Relaxed structures: In0.3125Al0.6875P0.5Sb0.5/InP on InP(001)

Each layer is strained to the substrate's lattice, and an alloy is one quasirandom cell.

Bulk In0.3125Al0.6875P0.5Sb0.5, strained in its (001) plane (11 Al, 5 In, 8 P and 8 Sb atoms), relaxed in r2SCAN+rVV10:
32
Lattice="8.3226 0 0 0 8.3226 0 0 0 11.9001" pbc="T T T"
Al 4.16 0.208 0.496
Al 4.296 4.012 0.682
In 0.087 8.279 0.656
Al 8.139 4.147 0.838
P 6.169 4.072 2.148
Sb 6.136 0.044 2.171
Sb 2.106 4.188 2.225
Sb 2.28 8.285 2.306
In 6.061 6.084 3.701
In 6.206 2.191 3.887
Al 2.318 6.211 3.904
In 2.086 2.09 4.045
Sb 0.04 6.315 5.256
P 8.252 2.048 5.4
P 4.151 6.185 5.411
P 4.204 2.123 5.479
Al 4.275 -0.001 6.637
Al 8.138 0.149 6.779
Al 4.177 4.153 6.759
In 8.319 4.08 6.906
P 6.158 0.046 8.127
Sb 2.096 0.033 8.161
P 2.249 4.109 8.173
P 6.083 4.146 8.191
Al 6.172 6.256 9.363
Al 6.071 2.102 9.503
Al 2.129 6.054 9.506
Al 2.273 2.249 9.644
Sb 8.264 6.07 10.941
P 4.211 2.159 11.041
Sb 8.301 2.203 10.973
Sb 4.199 6.229 11.095

A superlattice of the two layers (15 Al, 33 In, 36 P and 12 Sb atoms), relaxed in r2SCAN:
96
Lattice="8.3226 0 0 0 8.3226 0 0 0 35.5112" pbc="T T T"
Al 4.155 0.014 0.574
Al 4.261 4.135 0.75
In 0.049 8.283 0.706
Al 8.209 4.16 0.77
P 6.22 4.112 2.103
Sb 6.124 0.014 2.236
Sb 2.091 4.213 2.279
Sb 2.249 8.246 2.346
In 6.105 6.05 3.739
In 6.205 2.232 3.85
In 2.1 2.084 4.04
Al 2.292 6.207 3.966
Sb 0.042 6.306 5.325
P 8.251 2.049 5.377
P 4.165 6.18 5.417
P 4.219 2.128 5.464
Al 4.287 0.003 6.623
Al 8.138 0.168 6.78
Al 4.182 4.149 6.755
In 0.002 4.051 6.924
Sb 2.106 0.043 8.144
P 6.16 0.054 8.115
P 2.261 4.105 8.171
P 6.082 4.14 8.186
Al 6.174 6.26 9.337
Al 6.068 2.099 9.487
Al 2.138 6.06 9.487
Al 2.284 2.249 9.635
Sb 8.3 2.206 10.939
Sb 8.265 6.071 10.905
P 4.22 2.153 11.023
Sb 4.211 6.237 11.073
Al 4.169 0.212 12.386
Al 4.321 4.011 12.543
In 0.096 8.281 12.51
Al 8.128 4.149 12.697
Sb 6.16 0.063 14.042
P 6.175 4.072 14.033
Sb 2.114 4.191 14.031
Sb 2.27 8.309 14.172
In 6.05 6.105 15.561
Al 2.302 6.199 15.709
In 6.235 2.186 15.788
In 2.065 2.136 15.884
Sb 0.059 6.233 17.071
P 4.109 6.195 17.209
P 4.178 2.124 17.296
P 8.285 2.128 17.3
In 4.164 8.312 18.686
In 8.295 0.077 18.782
In 0.004 4.124 18.843
In 4.146 4.173 18.778
P 2.094 0.013 20.202
P 6.205 0 20.224
P 2.093 4.155 20.276
P 6.219 4.172 20.257
In 2.101 2.065 21.719
In 6.212 2.078 21.705
In 2.077 6.265 21.697
In 6.234 6.254 21.713
P 4.16 2.079 23.202
P 8.314 2.077 23.153
P 4.152 6.25 23.177
P 8.321 6.248 23.168
In 8.318 0.005 24.632
In 8.318 4.158 24.63
In 4.157 4.171 24.651
In 4.159 8.318 24.654
P 2.071 4.161 26.111
P 6.244 4.162 26.115
P 2.071 8.322 26.103
P 6.246 8.321 26.105
In 2.073 2.074 27.572
In 6.245 2.071 27.577
In 2.074 6.246 27.574
In 6.244 6.25 27.578
P 4.156 2.054 29.034
P 0 6.252 29.047
P 4.158 6.257 29.038
P 0.001 2.065 29.05
In 4.168 4.152 30.461
In 8.318 4.161 30.491
In 0.011 8.317 30.539
In 4.146 8.32 30.542
P 6.229 4.149 31.938
P 2.095 4.158 31.922
P 2.076 8.312 32.044
P 6.243 8.32 31.998
In 2.08 2.133 33.442
In 6.248 2.097 33.44
In 6.225 6.21 33.422
In 2.097 6.174 33.458
P 4.164 2.115 34.927
P 0.002 2.188 34.925
P 8.304 6.095 34.888
P 4.179 6.199 34.958
